Relaxed crystal structures

HfZrN (P3m1), no spin, relaxed in r2SCAN:
{"group": "P3m1", "cell": {"a": 3.256, "c": 5.214}, "sites": [["Hf", "1a", 0, 0, 0], ["Zr", "1b", "1/3", "2/3", 0.4878], ["N", "1c", "2/3", "1/3", 0.2362]]}

Zr5Mo (C2/m), relaxed in r2SCAN:
{"group": "C2/m", "cell": {"a": 11.1, "b": 3.413, "c": 7.367, "beta": 110.17}, "sites": [["Zr", "2a", 0, 0, 0], ["Zr", "4i", 0.3347, 0, 0.1917], ["Zr", "4i", 0.3548, 0, 0.6424], ["Mo", "2c", 0, 0, 0.5]]}
